Relaxed structures from a DFT study of these cases:
- an inhibitor layer of pyrrole (bound by pyrrole + OH* → C4H4N* + H2O) on amorphous SiO2 with 4.1 OH per nm²
- a full inhibitor layer of pyrrole (bound by pyrrole + OH* → C4H4N* + H2O) on amorphous SiO2 with 4.1 OH per nm²

They can include metastable forms and reference structures, such as a clean host or a free molecule. Learned potentials proposed many of the starting structures, and made any amorphous part.

A slab (H12O60Si29), relaxed in r2SCAN+rVV10 with the first 34 atoms held:
101
Lattice="12.0481 0 0 -0.1842 12.0409 0 0 0 27.5" pbc="T T F"
H 6.495 8.504 6
H 1.397 2.37 6.221
H 5.891 4.253 6.189
H 11.44 11.547 6.235
O 0.269 11.591 6.618
O 0.771 2.226 6.933
O 8.161 3.645 7.092
H 10.633 4.226 7.212
Si 6.606 3.958 7.436
Si 6.571 8.685 7.449
Si 0.771 0.764 7.654
O 7.192 10.182 7.743
H 2.94 4.14 7.884
Si 9.444 3.98 8.027
O 5.941 2.668 8.148
O 7.549 7.546 8.092
O 5.076 8.57 8.086
O 2.237 0.405 8.21
O 6.488 5.182 8.481
O 9.145 0.083 8.704
O 11.695 0.874 8.784
O 9.067 5.368 8.81
O 3.884 10.753 8.875
O 9.703 2.679 8.951
Si 7.654 6.183 8.968
Si 7.948 10.878 9
Si 3.326 0.06 9.347
Si 10.2 1.178 9.301
Si 4.285 9.267 9.312
O 8.806 9.659 9.647
O 2.968 8.441 9.835
O 6.863 11.426 10.101
O 5.329 9.28 10.562
O 2.308 11.819 10.685
Si 3.017 4.294 9.329
O 3.01 5.89 9.457
O 4.47 1.165 9.66
Si 5.367 2.515 9.669
O 4.387 3.749 9.987
O 1.811 3.589 10.155
O 7.321 6.417 10.537
Si 2.851 7.019 10.569
O 6.529 2.623 10.809
O 10.354 1.096 10.902
Si 9.195 9.472 11.216
O 1.406 6.783 11.274
O 11.732 3.279 11.549
O 10.681 9.994 11.505
O 4.134 7.027 11.575
Si 1.3 3.307 11.668
O 9 7.958 11.713
Si 7.106 11.491 11.705
O 9.044 3.182 11.769
Si 10.453 2.366 11.911
Si 4.96 8.4 11.91
O 7.966 0.862 12.033
Si 7.612 2.436 12.007
Si 7.655 7.082 11.966
Si 2.01 0.277 12.143
O 8.177 10.361 12.103
O 1.945 1.911 12.22
O 0.335 11.776 12.374
O 6.406 7.996 12.488
O 1.695 4.568 12.646
Si 1.181 6.117 12.74
O 5.863 11.325 12.726
O 3.965 9.255 12.847
Si 11.425 10.57 12.817
O 7.941 6.053 13.173
O 11.718 6.13 13.348
O 2.764 11.618 13.268
O 10.724 1.835 13.404
O 0.223 9.308 13.372
O 7.142 2.762 13.52
O 1.966 7.17 13.71
O 10.368 11.222 13.887
Si 3.371 10.274 13.956
Si 1.175 8.448 14.369
Si 5.951 11.285 14.379
Si 10.305 0.703 14.469
H 8.025 10.457 14.547
Si 8.237 6.471 14.73
O 8.744 0.921 14.803
Si 11.197 6.6 14.834
O 9.709 7.189 14.754
O 6.224 0.738 14.946
Si 7.39 1.853 14.872
O 2.284 9.494 14.883
O 7.133 10.273 14.864
O 4.574 10.676 14.937
H 7.037 8.359 15.125
O 7.117 7.422 15.362
O 0.157 7.744 15.425
O 8.345 5.124 15.638
O 11.262 0.97 15.748
O 11.1 5.312 15.834
H 11.804 4.661 15.876
H 9.254 4.95 15.936
H 7.557 3.703 16.062
O 7.334 2.758 16.181
H 11.155 0.43 16.532

A slab (C12H21N3O57Si29), relaxed in r2SCAN+rVV10 with the first 34 atoms held:
122
Lattice="12.0481 0 0 -0.1842 12.0409 0 0 0 27.5" pbc="T T F"
H 6.495 8.504 6
H 1.397 2.37 6.221
H 5.891 4.253 6.189
H 11.44 11.547 6.235
O 0.269 11.591 6.618
O 0.771 2.226 6.933
O 8.161 3.645 7.092
H 10.633 4.226 7.212
Si 6.606 3.958 7.436
Si 6.571 8.685 7.449
Si 0.771 0.764 7.654
O 7.192 10.182 7.743
H 2.94 4.14 7.884
Si 9.444 3.98 8.027
O 5.941 2.668 8.148
O 7.549 7.546 8.092
O 5.076 8.57 8.086
O 2.237 0.405 8.21
O 6.488 5.182 8.481
O 9.145 0.083 8.704
O 11.695 0.874 8.784
O 9.067 5.368 8.81
O 3.884 10.753 8.875
O 9.703 2.679 8.951
Si 7.654 6.183 8.968
Si 7.948 10.878 9
Si 3.326 0.06 9.347
Si 10.2 1.178 9.301
Si 4.285 9.267 9.312
O 8.806 9.659 9.647
O 2.968 8.441 9.835
O 6.863 11.426 10.101
O 5.329 9.28 10.562
O 2.308 11.819 10.685
Si 3.009 4.282 9.328
O 2.993 5.878 9.469
O 4.473 1.164 9.662
Si 5.365 2.516 9.666
O 4.382 3.746 9.99
O 1.802 3.543 10.127
O 7.33 6.409 10.54
Si 2.847 7.019 10.57
O 6.541 2.635 10.792
O 10.356 1.095 10.905
Si 9.197 9.491 11.21
O 1.401 6.801 11.276
O 10.679 10.034 11.462
O 11.766 3.247 11.606
O 4.136 7.024 11.572
Si 1.339 3.289 11.662
O 9.037 7.964 11.661
Si 7.097 11.49 11.714
O 9.065 3.18 11.759
Si 10.465 2.352 11.929
Si 4.975 8.389 11.913
O 7.95 0.869 12.043
Si 7.624 2.448 11.986
Si 7.704 7.091 11.952
Si 2.007 0.275 12.138
O 8.16 10.352 12.1
O 1.997 1.906 12.227
O 0.311 11.828 12.352
O 6.42 7.956 12.494
O 1.785 4.57 12.579
Si 1.194 6.085 12.722
O 5.847 11.341 12.739
Si 11.419 10.598 12.776
O 3.998 9.228 12.886
O 8.08 6.079 13.155
O 11.727 6 13.321
O 0.237 9.348 13.316
O 2.72 11.569 13.26
O 10.682 1.823 13.44
O 7.15 2.823 13.49
O 1.91 7.159 13.722
O 10.362 11.231 13.846
Si 3.336 10.239 13.967
H 5.728 5.479 14.186
Si 1.095 8.439 14.348
Si 5.873 11.388 14.394
Si 10.245 0.662 14.476
H 0.075 3.36 14.698
Si 8.44 6.619 14.657
O 8.571 8.219 14.708
H 7.83 8.849 14.727
O 8.684 0.929 14.804
Si 7.372 1.919 14.84
O 6.136 0.872 14.9
Si 11.451 6.273 14.923
O 2.24 9.453 14.884
O 4.511 10.736 14.941
O 7.085 10.473 14.98
H 7.907 10.95 15.143
C 5.963 5.509 15.237
O 9.877 6.075 15.171
O -0.011 7.754 15.333
C 0.559 3.819 15.545
H 0.497 11.422 15.558
N 7.197 5.968 15.672
N 0.327 5.153 15.852
N 11.081 0.703 15.98
O 7.54 2.811 16.154
H 4.22 4.733 16.303
C 5.225 5.124 16.327
C -0.016 12.01 16.302
H 6.906 3.509 16.376
H 1.771 2.278 16.493
C 1.422 3.297 16.467
C 1.056 5.454 16.996
C 10.647 1.335 17.139
H 9.772 1.965 17.123
C 7.222 5.879 17.052
C 1.728 4.331 17.393
H 1.03 6.447 17.412
C 6.028 5.361 17.482
C 0.438 0.135 17.632
H 8.101 6.173 17.604
C 11.491 1.001 18.161
H 1.073 11.723 18.167
H 2.372 4.258 18.255
H 5.758 5.168 18.508
H 11.407 1.344 19.18
